Relaxed point defects in Na13Pb2 (P-1)

Each is one defect in a periodic cell, named by the atoms that it adds and removes. Nearby atoms may have rearranged, and its site needn't be the most stable one. Unless it was free, the lattice is the bulk crystal's, which may come from another functional.

One Na vacancy (Na51Pb8), relaxed in r2SCAN:
59
Lattice="-4.6127 -4.8497 9.9757 -12.2851 -0.1833 -1.1277 -21.2732 -10.9651 -12.2782" pbc="T T T"
Na -21.251 -10.959 -12.241
Na -25.692 -8.853 -10.377
Na -28.751 -10.306 -9.432
Na -22.56 -10.367 -8.862
Na -32.075 -11.918 -8.414
Na -25.947 -11.555 -7.643
Na -20.594 -7.517 -6.891
Na -29.166 -12.557 -6.734
Na -14.466 -7.156 -6.12
Na -22.92 -12.358 -5.889
Na -23.981 -8.703 -5.67
Pb -32.028 -13.535 -5.373
Na -17.789 -8.772 -5.106
Na -10.084 -4.566 -4.889
Na -16.439 -4.274 -4.932
Pb -25.802 -13.554 -4.806
Na -27.052 -10.445 -4.656
Na -34.968 -14.81 -4.586
Pb -19.158 -5.866 -4.466
Na -20.85 -10.218 -4.157
Na -28.861 -14.524 -3.989
Pb -12.956 -5.554 -3.612
Na -30.323 -11.42 -3.353
Na -22.077 -6.789 -3.383
Na -24.148 -11.405 -2.8
Na -16.035 -6.729 -2.835
Na -27.006 -12.519 -1.757
Na -19.209 -7.869 -1.64
Na -11.131 -3.485 -1.61
Na -20.829 -12.502 -1.206
Na -13.005 -7.93 -1.164
Na -22.295 -9.399 -0.569
Na -14.145 -4.624 -0.644
Na -6.493 -3.965 -0.563
Na -6.06 -0.242 -0.614
Na -16.184 -9.114 0.029
Na -24.1 -13.479 0.098
Pb -25.352 -10.37 0.249
Na -9.235 -1.385 0.578
Pb -19.125 -10.386 0.813
Na -17.402 -5.679 0.917
Na -3.19 -1.316 1.13
Na -11.244 -5.715 1.202
Na -28.234 -11.565 1.331
Pb -12.317 -2.553 1.358
Na -20.478 -7.54 1.783
Na -21.986 -11.367 2.175
Pb -6.108 -2.248 2.212
Na -14.345 -7.218 2.268
Na -15.188 -3.543 2.635
Na -23.872 -8.707 2.698
Na -8.828 -3.835 2.681
Na -17.778 -8.652 3.454
Na -12.105 -4.307 4.267
Na -6.01 -4.254 5.025
Na -15.535 -5.74 5.454
Na -9.407 -5.419 5.94
Na -18.638 -7.24 6.518
Na -12.482 -7.285 6.806
